Relaxed structures from a DFT study of these cases:
- bis(cyclopentadienyl)dimethylhafnium adsorbed on a full inhibitor layer of ethanol (bound by EtOH → C2H5O* + ½ H2; 6.7 per nm²) on bare W(110)
- the reaction [C2H5O]* + HfCp2Me2 → Me* + [C2H5O]Hf(C5H5)2Me (HfCp2Me2 = bis(cyclopentadienyl)dimethylhafnium) at a full inhibitor layer of ethanol (bound by EtOH → C2H5O* + ½ H2; 6.7 per nm²) on bare W(110)
- the reaction HfCp2Me2 → Hf(C5H5)2Me* + Me* (HfCp2Me2 = bis(cyclopentadienyl)dimethylhafnium) at a full inhibitor layer of ethanol (bound by EtOH → C2H5O* + ½ H2; 6.7 per nm²) on bare W(110)
- bis(cyclopentadienyl)dimethylhafnium adsorbed on a full inhibitor layer of ethanol (bound by EtOH → C2H5O* + ½ H2; 6.7 per nm²), less one molecule per cell, on bare W(110)
- the reaction HfCp2Me2 → Hf(C5H5)2Me* + Me* (HfCp2Me2 = bis(cyclopentadienyl)dimethylhafnium) at a full inhibitor layer of ethanol (bound by EtOH → C2H5O* + ½ H2; 6.7 per nm²), less one molecule per cell, on bare W(110)
- the reaction [C2H5O]* + HfCp2Me2 → Me* + [C2H5O]Hf(C5H5)2Me (HfCp2Me2 = bis(cyclopentadienyl)dimethylhafnium) at a full inhibitor layer of ethanol (bound by EtOH → C2H5O* + ½ H2; 6.7 per nm²), less one molecule per cell, on bare W(110)

They can include metastable forms and reference structures, such as a clean host or a free molecule. Learned potentials proposed many of the starting structures, and made any amorphous part.

A slab (C32H66HfO10W84, net moment 1 μB), relaxed in r2SCAN+rVV10 with the first 42 atoms held:
193
Lattice="12.9382 0 0 -5.9863 11.47 0 0 0 30" pbc="T T F"
W 3.862 0.273 6
W 11.586 0.819 6
W 6.373 1.365 6
W 1.159 1.912 6
W 8.883 2.458 6
W 3.669 3.004 6
W -1.545 3.55 6
W 6.179 4.096 6
W 0.965 4.643 6
W 8.69 5.189 6
W 3.476 5.735 6
W -1.738 6.281 6
W 5.986 6.827 6
W 0.772 7.374 6
W 8.497 7.92 6
W 3.283 8.466 6
W -1.931 9.012 6
W 5.793 9.558 6
W 0.579 10.104 6
W -4.635 10.651 6
W 3.09 11.197 6
W 0 0 8.235
W 7.724 0.546 8.235
W 2.51 1.092 8.235
W 10.235 1.639 8.235
W 5.021 2.185 8.235
W -0.193 2.731 8.235
W 7.531 3.277 8.235
W 2.317 3.823 8.235
W 10.042 4.37 8.235
W 4.828 4.916 8.235
W -0.386 5.462 8.235
W 7.338 6.008 8.235
W 2.124 6.554 8.235
W -3.09 7.101 8.235
W 4.635 7.647 8.235
W -0.579 8.193 8.235
W 7.145 8.739 8.235
W 1.931 9.285 8.235
W -3.283 9.832 8.235
W 4.441 10.378 8.235
W -0.772 10.924 8.235
W 8.887 2.465 10.449
W 3.873 0.284 10.507
W 11.571 0.808 10.474
W 6.362 1.35 10.451
W 1.172 1.922 10.458
W 3.681 3.002 10.523
W -1.539 3.553 10.463
W 6.17 4.091 10.484
W 0.963 4.648 10.481
W 8.713 5.212 10.466
W 3.489 5.746 10.495
W -1.733 6.299 10.464
W 5.986 6.831 10.461
W 0.764 7.377 10.47
W 8.507 7.926 10.478
W 3.288 8.464 10.481
W -1.938 9.017 10.489
W 5.767 9.524 10.514
W 0.574 10.084 10.455
W -4.645 10.653 10.456
W 3.095 11.175 10.468
W 7.708 0.539 12.508
W 0.045 0.053 12.57
W 2.404 1.046 12.638
W -0.318 2.726 12.623
W 7.538 3.193 12.569
W 10.009 4.438 12.591
W 7.374 6.08 12.605
W 2.136 6.48 12.613
W 7.087 8.683 12.603
W 10.246 1.635 12.675
W 2.305 3.813 12.665
W 4.924 4.892 12.666
W -0.441 5.477 12.675
W -3.077 7.21 12.721
W -0.524 8.159 12.652
W 1.922 9.329 12.665
W -3.245 9.881 12.663
W -0.814 10.98 12.69
W 4.337 10.382 12.779
W 5.154 2.18 12.856
W 4.583 7.582 12.898
O 8.295 4.573 13.977
O 6.308 10.144 14.033
O 2.482 2.315 14.292
O -0.332 4.057 14.291
O 0.663 8.926 14.341
O 10.265 0.358 14.361
O -3.314 8.542 14.387
O 5.024 0.698 14.45
O 5.215 3.628 14.477
C 2.171 5.395 14.56
H 2.502 4.357 14.723
O 4.517 7.666 14.831
H 0.64 1.812 15.026
H 2.972 5.98 15.01
H 8.387 0.636 15.118
H 10.706 3.898 15.072
H 1.262 5.478 15.145
H 2.118 7.866 15.34
H -1.735 9.524 15.284
C 6.727 10.63 15.335
H -5.121 10.665 15.296
H 0.638 11.186 15.26
C 9.351 0.238 15.445
H 12.326 0.177 15.421
C 1.606 2.163 15.414
C -1.183 3.862 15.41
C 8.149 4.49 15.4
C 5.983 0.565 15.51
H 6.604 1.468 15.527
H 5.052 5.809 15.495
H 0.474 7.224 15.482
C 1.069 8.139 15.474
C -2.417 8.692 15.493
H 7.087 4.365 15.563
H -1.802 7.785 15.56
H 8.67 3.587 15.737
H 8.142 6.611 15.658
H 3.23 10.641 15.663
H 4.212 2.432 15.782
H -1.023 2.848 15.793
C 4.627 3.432 15.775
C 5.071 6.847 15.834
H 2.616 0.348 15.938
H 1.441 3.149 15.86
H 3.796 4.131 15.892
H 9.727 5.881 15.883
H 6.128 7.096 15.969
C 8.662 5.739 16.063
H -1.052 5.895 16.097
C 2.137 1.19 16.441
H 5.161 9.647 16.416
H 9.938 2.051 16.455
C -0.925 4.882 16.489
H 6.722 8.81 16.48
C 6.239 9.785 16.476
C 9.824 0.988 16.671
C -3.167 8.92 16.79
C 0.904 8.863 16.789
H -3.75 9.84 16.754
H 1.514 9.767 16.833
H -1.324 10.959 16.841
C 5.359 0.324 16.87
H 0.086 4.795 16.896
H 10.778 0.613 17.044
H 6.383 2.933 16.996
C 5.531 3.613 16.987
H 3.281 6.649 17.025
H -3.841 8.095 17.012
H -0.133 9.137 16.979
H 1.312 0.818 17.056
H 2.863 1.65 17.107
H 5.898 4.632 17.101
H 8.487 5.689 17.142
C 4.311 6.997 17.139
H 4.834 1.191 17.255
H -1.629 4.734 17.309
H 6.482 10.288 17.417
H 9.085 0.881 17.471
H 4.282 8.038 17.463
H 6.154 0.079 17.579
H 1.234 8.197 17.593
H -2.458 9.005 17.619
H 2.38 4.341 17.782
H 4.922 3.396 17.871
H 4.781 6.405 17.929
H -0.317 2.427 18.191
H -0.972 7.015 18.768
C 2.379 4.306 18.863
H 11.131 2.59 19.121
C -0.716 2.6 19.2
H 2.146 2.134 19.312
H 10.19 5.049 19.272
H 2.606 6.45 19.415
C 2.269 3.144 19.669
C 2.514 5.42 19.726
C -1.075 6.469 19.694
H -0.427 1.716 19.787
C -2.037 5.459 19.973
Hf 0.235 4.437 20.092
C -0.345 6.693 20.892
C 2.314 3.545 21.034
H 0.456 7.406 21.017
C 2.48 4.953 21.057
C -1.876 5.047 21.31
H 10.505 4.265 21.803
H 2.293 2.893 21.893
H 2.537 5.567 21.944
C -0.824 5.801 21.882
H -0.467 5.723 22.898

A slab (C20H50O10W84), relaxed in r2SCAN+rVV10 with the first 42 atoms held:
164
Lattice="12.9382 0 0 -5.9863 11.47 0 0 0 25" pbc="T T F"
W 3.862 0.273 6
W 11.586 0.819 6
W 6.373 1.365 6
W 1.159 1.912 6
W 8.883 2.458 6
W 3.669 3.004 6
W -1.545 3.55 6
W 6.179 4.096 6
W 0.965 4.643 6
W 8.69 5.189 6
W 3.476 5.735 6
W -1.738 6.281 6
W 5.986 6.827 6
W 0.772 7.374 6
W 8.497 7.92 6
W 3.283 8.466 6
W -1.931 9.012 6
W 5.793 9.558 6
W 0.579 10.104 6
W -4.635 10.651 6
W 3.09 11.197 6
W 0 0 8.235
W 7.724 0.546 8.235
W 2.51 1.092 8.235
W 10.235 1.639 8.235
W 5.021 2.185 8.235
W -0.193 2.731 8.235
W 7.531 3.277 8.235
W 2.317 3.823 8.235
W 10.042 4.37 8.235
W 4.828 4.916 8.235
W -0.386 5.462 8.235
W 7.338 6.008 8.235
W 2.124 6.554 8.235
W -3.09 7.101 8.235
W 4.635 7.647 8.235
W -0.579 8.193 8.235
W 7.145 8.739 8.235
W 1.931 9.285 8.235
W -3.283 9.832 8.235
W 4.441 10.378 8.235
W -0.772 10.924 8.235
W 8.891 2.475 10.433
W 3.274 8.454 10.437
W 3.861 0.288 10.477
W 11.578 0.809 10.462
W 6.372 1.359 10.474
W 1.158 1.913 10.491
W 3.663 3.003 10.487
W -1.545 3.568 10.473
W 6.174 4.095 10.474
W 0.976 4.656 10.496
W 8.69 5.184 10.463
W 3.484 5.735 10.506
W -1.745 6.281 10.469
W 5.995 6.827 10.487
W 0.788 7.385 10.483
W 8.503 7.928 10.464
W -1.917 9.034 10.473
W 5.782 9.532 10.518
W 0.571 10.096 10.454
W -4.643 10.662 10.483
W 3.074 11.161 10.471
W 7.745 0.553 12.526
W -0.221 2.712 12.526
W 10.233 1.652 12.61
W 5.077 2.162 12.649
W 7.604 3.247 12.636
W 4.867 4.816 12.635
W 7.432 6.08 12.614
W 2.152 6.593 12.579
W -3.12 7.08 12.596
W -0.603 8.252 12.611
W -3.229 9.923 12.598
W 4.334 10.277 12.578
W 2.435 1.076 12.69
W 10.119 4.329 12.689
W -0.397 5.503 12.733
W 7.122 8.717 12.67
W -0.793 11.005 12.702
W 2.409 3.786 12.783
W -5.96 11.466 12.77
W 4.636 7.634 12.865
W 1.876 9.266 12.876
O 11.038 0.204 14
O 6.678 4.744 14.026
O -2.282 8.4 14.041
O 1.334 5.343 14.097
O 5.182 0.823 14.403
O 2.466 2.374 14.393
O -1.539 4.616 14.387
O 7.117 10.011 14.371
O 4.803 7.296 14.791
O 1.687 9.367 14.826
H -3.951 10.517 15.042
H 6.887 1.756 15.099
H 0.921 11.458 15.161
C 6.28 0.871 15.333
H 0.876 1.395 15.252
C 10.962 0.356 15.431
H 9.147 1.508 15.417
C 6.924 4.632 15.446
C -2.016 8.246 15.447
H -4.503 8.868 15.416
C -4.813 9.914 15.376
C 1.599 2.181 15.508
C 1.216 5.609 15.507
H 9.953 5.61 15.467
H -1.255 7.468 15.528
H 5.304 3.25 15.625
H 7.763 3.939 15.572
C -2.061 5.043 15.644
H 0.867 6.643 15.604
H 6.673 7.632 15.553
H -0.524 9.757 15.643
H 2.916 11.251 15.622
H 11.62 1.194 15.685
H 1.02 3.094 15.68
H 2.701 7.817 15.699
H 5.532 8.948 15.728
H 7.24 5.615 15.81
H 3.296 6.018 15.771
C 5.618 7.86 15.784
C 9.552 0.61 15.891
H 0.443 4.942 15.894
H -2.928 7.882 15.93
C 2.454 8.858 15.891
H 3.418 9.381 15.934
H -2.172 10.359 15.864
H 5.375 10.913 15.868
H 4.902 4.911 16.014
H 9.913 3.176 16.061
C 5.67 4.153 16.113
H 2.833 4.349 16.094
H -1.348 5.71 16.132
C -1.507 9.519 16.055
C 2.523 5.385 16.205
H 2.945 0.87 16.546
C 10.613 3.858 16.54
C 2.4 1.796 16.731
H -1.4 3.312 16.746
C 5.858 0.913 16.789
C -5.24 10.362 16.759
H -5.551 11.404 16.775
H 9.541 0.739 16.977
H 5.149 1.711 16.983
H 3.127 2.568 16.985
H -1.406 9.385 17.135
H -0.569 11.448 17.123
H 5.843 3.949 17.173
C 5.278 7.403 17.193
H 0.809 8.41 17.224
C 1.721 9.011 17.21
H 6.888 9.752 17.155
H 2.427 5.614 17.27
H 5.446 6.339 17.345
H 6.75 1.1 17.396
H 4.24 7.621 17.441
H 1.441 10.052 17.384
H -4.384 10.26 17.431
H 10.189 4.19 17.492
H 1.741 1.653 17.591
H 5.912 7.94 17.904
H 2.355 8.686 18.038

A slab (C32H66HfO10W84), relaxed in r2SCAN+rVV10 with the first 42 atoms held:
193
Lattice="12.9382 0 0 -5.9863 11.47 0 0 0 30" pbc="T T F"
W 3.862 0.273 6
W 11.586 0.819 6
W 6.373 1.365 6
W 1.159 1.912 6
W 8.883 2.458 6
W 3.669 3.004 6
W -1.545 3.55 6
W 6.179 4.096 6
W 0.965 4.643 6
W 8.69 5.189 6
W 3.476 5.735 6
W -1.738 6.281 6
W 5.986 6.827 6
W 0.772 7.374 6
W 8.497 7.92 6
W 3.283 8.466 6
W -1.931 9.012 6
W 5.793 9.558 6
W 0.579 10.104 6
W -4.635 10.651 6
W 3.09 11.197 6
W 0 0 8.235
W 7.724 0.546 8.235
W 2.51 1.092 8.235
W 10.235 1.639 8.235
W 5.021 2.185 8.235
W -0.193 2.731 8.235
W 7.531 3.277 8.235
W 2.317 3.823 8.235
W 10.042 4.37 8.235
W 4.828 4.916 8.235
W -0.386 5.462 8.235
W 7.338 6.008 8.235
W 2.124 6.554 8.235
W -3.09 7.101 8.235
W 4.635 7.647 8.235
W -0.579 8.193 8.235
W 7.145 8.739 8.235
W 1.931 9.285 8.235
W -3.283 9.832 8.235
W 4.441 10.378 8.235
W -0.772 10.924 8.235
W 8.884 2.462 10.42
W -1.54 3.557 10.449
W 3.278 8.456 10.441
W 3.861 0.286 10.477
W 11.578 0.807 10.468
W 6.367 1.361 10.468
W 1.159 1.907 10.484
W 3.659 3.005 10.485
W 6.172 4.096 10.471
W 0.98 4.654 10.488
W 8.7 5.197 10.464
W 3.483 5.741 10.514
W -1.739 6.291 10.476
W 5.998 6.828 10.49
W 0.793 7.392 10.49
W 8.505 7.932 10.465
W -1.923 9.027 10.484
W 5.781 9.533 10.523
W 0.572 10.097 10.455
W -4.643 10.656 10.483
W 3.075 11.161 10.475
W 7.744 0.573 12.522
W -0.233 2.726 12.531
W 10.238 1.666 12.615
W 5.068 2.174 12.647
W 7.553 3.259 12.625
W 10.072 4.322 12.587
W 4.853 4.822 12.635
W 7.423 6.087 12.606
W 2.14 6.613 12.602
W -0.58 8.305 12.616
W -3.214 9.906 12.593
W 4.352 10.294 12.584
W 2.425 1.081 12.684
W -0.403 5.468 12.671
W -3.068 7.061 12.707
W 7.134 8.708 12.673
W -0.792 11.019 12.706
W 2.392 3.796 12.786
W -5.959 11.456 12.777
W 4.62 7.648 12.889
W 1.884 9.282 12.886
O 11.06 0.235 14.017
O 6.684 4.765 14.038
O 1.308 5.347 14.091
O -2.197 8.43 14.117
O 5.206 0.853 14.408
O 2.474 2.358 14.389
C -2.245 5.442 14.404
O 7.123 9.999 14.386
H 10.25 4.51 14.823
O 4.725 7.361 14.824
O 1.793 9.529 14.825
H -1.242 5.517 14.859
H -2.861 6.24 14.857
H 6.902 1.851 15.045
H 6.981 0.083 15.125
H -3.931 10.465 15.067
C 6.328 0.949 15.303
H 0.988 1.247 15.262
C 11.055 0.481 15.438
H -4.518 8.826 15.418
C -4.809 9.88 15.39
C 1.642 2.09 15.515
H 9.58 2.05 15.453
C 6.941 4.742 15.458
C 1.165 5.485 15.513
C -1.952 8.311 15.531
H 8.923 0.41 15.642
H 11.877 1.178 15.631
H 7.808 4.092 15.622
H -0.424 9.803 15.637
H 0.987 2.948 15.7
H 5.35 3.338 15.68
H 0.769 6.485 15.703
H -1.246 7.49 15.682
H 6.516 7.885 15.659
H 0.415 4.755 15.84
H 7.213 5.759 15.767
H 2.745 7.993 15.783
H 5.233 9.074 15.802
C 9.75 1.068 15.905
H 2.893 4.3 15.873
H 3.195 6.032 15.865
C 5.438 7.998 15.852
H -2.051 10.432 15.897
H 5.286 11.002 15.928
H -2.89 8.033 16.023
C 2.016 8.781 15.987
H 4.921 4.998 16.055
C -1.394 9.585 16.09
C 5.702 4.254 16.153
C 2.49 5.263 16.179
H 1.068 8.297 16.276
H 3.082 0.873 16.536
C 2.479 1.76 16.73
C 5.95 0.999 16.773
C -5.236 10.318 16.776
H -5.549 11.36 16.801
H 9.776 1.181 16.994
H 5.197 1.756 16.967
H 3.151 2.58 16.983
H 9.882 5.286 16.952
H 3.46 10.067 16.964
H 5.58 0.047 17.144
C 2.467 9.654 17.143
H 5.887 4.061 17.214
C 5.111 7.477 17.242
H -1.265 9.472 17.17
H 6.896 9.702 17.172
H 6.846 1.261 17.345
H 2.395 5.274 17.267
H 1.769 10.479 17.298
H 5.47 6.461 17.396
H 4.04 7.494 17.439
H -4.378 10.214 17.447
H -1.859 4.113 17.496
H 8.52 7.249 17.49
H 1.836 1.567 17.593
H 9.364 3.831 17.791
C 10.139 4.607 17.768
H 5.6 8.108 17.99
H 2.507 9.066 18.061
C 8.494 7.127 18.563
H 1.512 6.59 18.689
H -0.004 8.544 18.711
H 7.289 5.268 18.803
O -1.126 6.909 19.205
C 7.84 6.077 19.258
H -3.232 8.835 19.294
C -0.079 7.788 19.505
C -3.84 7.97 19.511
H 10.858 2.607 19.55
C 1.249 7.067 19.635
Hf -2.599 5.757 19.686
H 2.044 7.768 19.897
H 0.087 4.113 19.987
C 10.955 3.369 20.306
H 1.206 6.298 20.408
H -0.307 8.326 20.436
C -0.835 4.154 20.547
C 8.043 6.276 20.635
C 8.856 7.43 20.797
C 9.948 3.774 21.21
H 8.95 3.368 21.268
H 7.668 5.65 21.429
C -1.129 5.044 21.606
H -3.751 7.849 21.736
C -2.46 4.812 22.015
H -0.465 5.79 22.016
H 9.959 5.333 22.804

A slab (C19H48O9W84), relaxed in r2SCAN+rVV10 with the first 42 atoms held:
160
Lattice="12.9382 0 0 -5.9863 11.47 0 0 0 30" pbc="T T F"
W 3.862 0.273 6
W 11.586 0.819 6
W 6.373 1.365 6
W 1.159 1.912 6
W 8.883 2.458 6
W 3.669 3.004 6
W -1.545 3.55 6
W 6.179 4.096 6
W 0.965 4.643 6
W 8.69 5.189 6
W 3.476 5.735 6
W -1.738 6.281 6
W 5.986 6.827 6
W 0.772 7.374 6
W 8.497 7.92 6
W 3.283 8.466 6
W -1.931 9.012 6
W 5.793 9.558 6
W 0.579 10.104 6
W -4.635 10.651 6
W 3.09 11.197 6
W 0 0 8.235
W 7.724 0.546 8.235
W 2.51 1.092 8.235
W 10.235 1.639 8.235
W 5.021 2.185 8.235
W -0.193 2.731 8.235
W 7.531 3.277 8.235
W 2.317 3.823 8.235
W 10.042 4.37 8.235
W 4.828 4.916 8.235
W -0.386 5.462 8.235
W 7.338 6.008 8.235
W 2.124 6.554 8.235
W -3.09 7.101 8.235
W 4.635 7.647 8.235
W -0.579 8.193 8.235
W 7.145 8.739 8.235
W 1.931 9.285 8.235
W -3.283 9.832 8.235
W 4.441 10.378 8.235
W -0.772 10.924 8.235
W 8.89 2.476 10.435
W -1.541 3.544 10.443
W 3.279 8.459 10.434
W 3.86 0.28 10.479
W 11.576 0.807 10.472
W 6.367 1.36 10.467
W 1.159 1.902 10.483
W 3.653 3.004 10.484
W 6.171 4.094 10.466
W 0.975 4.648 10.482
W 8.702 5.198 10.475
W 3.481 5.74 10.51
W -1.741 6.283 10.48
W 5.996 6.827 10.488
W 0.8 7.398 10.479
W 8.507 7.931 10.466
W -1.926 9.019 10.49
W 5.779 9.537 10.521
W 0.568 10.093 10.457
W -4.641 10.654 10.483
W 3.072 11.168 10.475
W 7.74 0.571 12.523
W -0.239 2.729 12.541
W 10.229 1.68 12.624
W 5.061 2.164 12.642
W 7.531 3.247 12.62
W 4.844 4.818 12.624
W -0.342 5.416 12.605
W 7.393 6.096 12.592
W 2.156 6.625 12.602
W -0.588 8.263 12.618
W -3.223 9.893 12.601
W 4.348 10.301 12.578
W 2.423 1.077 12.685
W 10.077 4.37 12.65
W 7.129 8.708 12.669
W -0.799 11.009 12.705
W 2.395 3.786 12.793
W -3.06 7.022 12.752
W -5.959 11.454 12.778
W 4.611 7.65 12.876
W 1.878 9.282 12.877
O 11.064 0.238 14.011
O 6.652 4.753 14.028
O 1.3 5.353 14.083
O -2.197 8.417 14.127
O 5.193 0.863 14.402
O 2.484 2.366 14.386
O 7.121 9.991 14.381
C 9.882 5.634 14.637
H 9.761 4.51 14.711
O 4.692 7.353 14.814
O 1.826 9.564 14.814
H 6.9 1.859 15.014
H 6.962 0.092 15.128
H -3.923 10.422 15.062
H -2.163 5.836 15.229
H 9.008 5.979 15.196
C 6.318 0.967 15.292
H 0.978 1.287 15.264
C 11.048 0.462 15.437
H -4.542 8.794 15.417
C -4.812 9.853 15.385
H 9.504 1.963 15.453
C 1.648 2.118 15.514
H 5.022 3.335 15.508
C 6.675 4.703 15.471
C 0.908 5.528 15.454
H 0.458 6.521 15.515
C -1.948 8.317 15.54
H 8.924 0.295 15.647
H 11.845 1.185 15.642
H 6.495 7.866 15.632
H -0.417 9.813 15.586
H 1.013 2.99 15.698
H 0.127 4.785 15.664
H 4.591 5.036 15.673
H -1.248 7.491 15.689
H 2.764 8.006 15.741
H 7.468 4.006 15.765
H 6.94 5.701 15.834
C 5.419 7.974 15.84
H 5.212 9.051 15.813
C 9.719 0.99 15.908
C 2.003 8.759 15.949
H -2.033 10.436 15.925
H 5.311 10.984 15.912
C 5.319 4.281 15.961
H -2.882 8.049 16.041
H 2.865 6.093 16.085
C -1.365 9.59 16.081
H 1.058 8.235 16.153
H 2.485 4.4 16.391
C 2.077 5.408 16.391
H 3.074 0.876 16.525
C 2.487 1.773 16.723
C 5.95 1.051 16.761
C -5.233 10.305 16.768
H -5.506 11.357 16.792
H 9.743 1.104 16.996
H 5.27 1.872 16.962
H 3.179 2.579 16.966
H 5.313 4.177 17.05
H 5.498 0.134 17.132
H 6.868 9.72 17.148
H 3.366 9.998 17.098
C 5.106 7.428 17.224
H -1.18 9.474 17.153
C 2.364 9.573 17.178
H 6.869 1.228 17.329
H 5.439 6.4 17.346
H 1.652 10.386 17.326
H 1.766 5.66 17.409
H 4.04 7.468 17.44
H -4.387 10.165 17.448
H 1.849 1.596 17.592
H 5.619 8.035 17.975
H 2.337 8.934 18.065

A molecule (C13H18HfO), relaxed in r2SCAN+rVV10:
33
C13H18HfO
C 1.546 3.318 -0.161
C 0.829 2.424 -1.156
O 0.85 1.093 -0.738
H 1.538 4.357 -0.496
H 2.583 3 -0.043
H 1.061 3.267 0.817
H -0.208 2.769 -1.289
H 1.316 2.492 -2.137
Hf -0.093 -0.457 -0.069
C -2.265 0.721 -0.629
C -2.595 -0.634 -0.385
C -2.336 -0.909 0.973
C -1.838 0.277 1.571
C -1.812 1.284 0.581
H -2.318 1.222 -1.583
H -2.964 -1.335 -1.117
H -2.491 -1.853 1.471
H -1.559 0.4 2.606
H -1.464 2.296 0.721
C 2.202 -1.45 0.247
C 1.909 -0.74 1.431
C 0.843 -1.401 2.084
C 0.485 -2.528 1.305
C 1.323 -2.554 0.17
H 2.935 -1.169 -0.494
H 2.387 0.17 1.759
H 0.395 -1.109 3.021
H -0.295 -3.238 1.534
H 1.29 -3.282 -0.625
C -0.297 -1.483 -2.066
H -0.878 -0.86 -2.753
H -0.775 -2.467 -2.041
H 0.696 -1.619 -2.508

A slab (C30H61HfO9W84), relaxed in r2SCAN+rVV10 with the first 42 atoms held:
185
Lattice="12.9382 0 0 -5.9863 11.47 0 0 0 30" pbc="T T F"
W 3.862 0.273 6
W 11.586 0.819 6
W 6.373 1.365 6
W 1.159 1.912 6
W 8.883 2.458 6
W 3.669 3.004 6
W -1.545 3.55 6
W 6.179 4.096 6
W 0.965 4.643 6
W 8.69 5.189 6
W 3.476 5.735 6
W -1.738 6.281 6
W 5.986 6.827 6
W 0.772 7.374 6
W 8.497 7.92 6
W 3.283 8.466 6
W -1.931 9.012 6
W 5.793 9.558 6
W 0.579 10.104 6
W -4.635 10.651 6
W 3.09 11.197 6
W 0 0 8.235
W 7.724 0.546 8.235
W 2.51 1.092 8.235
W 10.235 1.639 8.235
W 5.021 2.185 8.235
W -0.193 2.731 8.235
W 7.531 3.277 8.235
W 2.317 3.823 8.235
W 10.042 4.37 8.235
W 4.828 4.916 8.235
W -0.386 5.462 8.235
W 7.338 6.008 8.235
W 2.124 6.554 8.235
W -3.09 7.101 8.235
W 4.635 7.647 8.235
W -0.579 8.193 8.235
W 7.145 8.739 8.235
W 1.931 9.285 8.235
W -3.283 9.832 8.235
W 4.441 10.378 8.235
W -0.772 10.924 8.235
W 3.864 0.277 10.489
W 11.575 0.8 10.484
W 6.371 1.387 10.473
W 1.161 1.917 10.465
W 8.885 2.467 10.459
W 3.668 3.017 10.496
W -1.548 3.543 10.476
W 6.182 4.096 10.478
W 0.963 4.651 10.466
W 8.702 5.192 10.484
W 3.488 5.766 10.472
W -1.729 6.295 10.47
W 5.999 6.835 10.463
W 0.768 7.38 10.476
W 8.507 7.904 10.469
W 3.29 8.485 10.469
W -1.931 9.008 10.477
W 5.77 9.521 10.522
W 0.569 10.095 10.463
W -4.644 10.637 10.456
W 3.095 11.192 10.483
W 7.716 0.59 12.518
W 0.072 0.038 12.608
W 2.425 1.01 12.599
W -0.251 2.665 12.618
W 10.078 4.378 12.569
W 4.81 4.945 12.561
W 2.158 6.527 12.564
W 7.119 8.653 12.596
W -3.222 9.84 12.647
W -0.83 10.942 12.65
W 10.265 1.681 12.718
W 7.473 3.281 12.695
W 2.369 3.876 12.692
W -0.319 5.476 12.674
W 7.376 6.033 12.673
W -3.076 7.099 12.69
W -0.527 8.148 12.668
W 1.932 9.349 12.671
W 5.078 2.192 12.767
W 4.316 10.397 12.761
W 4.593 7.634 12.899
O 3.115 2.364 14.043
O 6.337 10.075 14.004
O 0.264 3.972 14.187
O 7.303 4.688 14.337
O -3.407 8.546 14.328
O 0.69 8.845 14.324
O 10.307 0.355 14.358
O 5.195 0.736 14.356
O 4.597 7.631 14.82
H 7.054 0.122 14.959
H 1.436 7.07 15.079
H -1.632 9.076 15.242
C 6.225 0.742 15.341
H 9.136 4.594 15.3
H -1.41 3.891 15.368
H 5.193 5.761 15.435
C 1.011 8.026 15.443
C 6.624 9.917 15.417
H 1.098 0.039 15.523
H 6.603 1.763 15.458
C 2.957 2.193 15.467
C -0.324 3.772 15.485
C 8.112 4.964 15.479
C -2.667 8.831 15.516
H 7.382 9.129 15.504
H 2.728 11.283 15.542
C 9.709 0.253 15.641
H 8.186 6.052 15.582
H 3.259 1.169 15.694
H 1.889 2.3 15.676
H 9.109 2.299 15.674
H -0.14 2.731 15.775
C 4.633 6.632 15.807
H 12.376 0.532 15.883
H 2.913 8.912 15.865
H 5.707 9.553 15.878
H 4.836 3.112 15.978
H 3.459 4.214 15.975
H 3.599 6.299 15.985
H -2.309 6.77 16.006
H 0.071 7.782 15.953
H -3.099 9.736 15.968
C -5.815 11.204 16.016
C 3.776 3.202 16.227
H -0.037 5.758 16.23
H 4.315 11.015 16.235
C 9.644 1.599 16.318
C 1.973 8.71 16.382
H 10.641 2.005 16.498
C 0.224 4.738 16.503
C -2.707 7.67 16.484
H -0.633 10.64 16.532
H 7.412 3.276 16.634
H 1.311 4.665 16.578
C 5.732 0.186 16.657
C 7.517 4.356 16.731
H -3.727 7.458 16.814
H 1.554 9.644 16.758
H 6.534 4.776 16.939
H 6.296 7.396 16.965
H 4.936 0.8 17.079
C 5.24 7.147 17.096
H -5.618 11.066 17.081
H 2.177 8.057 17.235
H 9.122 1.521 17.276
H 3.65 3.045 17.302
H 6.552 0.165 17.38
H -2.103 7.899 17.367
H 4.712 8.04 17.437
H -0.206 4.518 17.484
H 8.167 4.559 17.587
H 2.608 0.005 17.823
H 0.99 2.061 17.843
H 5.164 6.392 17.882
H -4.638 9.079 18.191
H 11.585 0.895 18.423
H 5.787 9.9 18.655
C 0.531 2.01 18.818
C 2.842 0.054 18.892
H 3.389 0.991 19.049
C -0.694 1.379 19.127
H -2.456 10.699 19.102
C 7.838 9.202 19.159
C 6.524 9.656 19.404
C 1.07 2.526 20.017
H 2.019 3.031 20.118
Hf 1.059 0.001 20.252
C -4.475 8.982 20.406
C 12.027 1.507 20.523
H -3.452 8.672 20.554
C 6.336 9.712 20.809
H 11.171 1.141 21.069
C 0.178 2.224 21.068
H 5.431 10.008 21.316
C 7.535 9.286 21.424
H 0.32 2.47 22.108
C 2.2 0.257 22.163
H 2.759 1.198 22.153
H -3.065 10.912 22.286
H 7.719 9.233 22.485
H 1.58 0.267 23.066
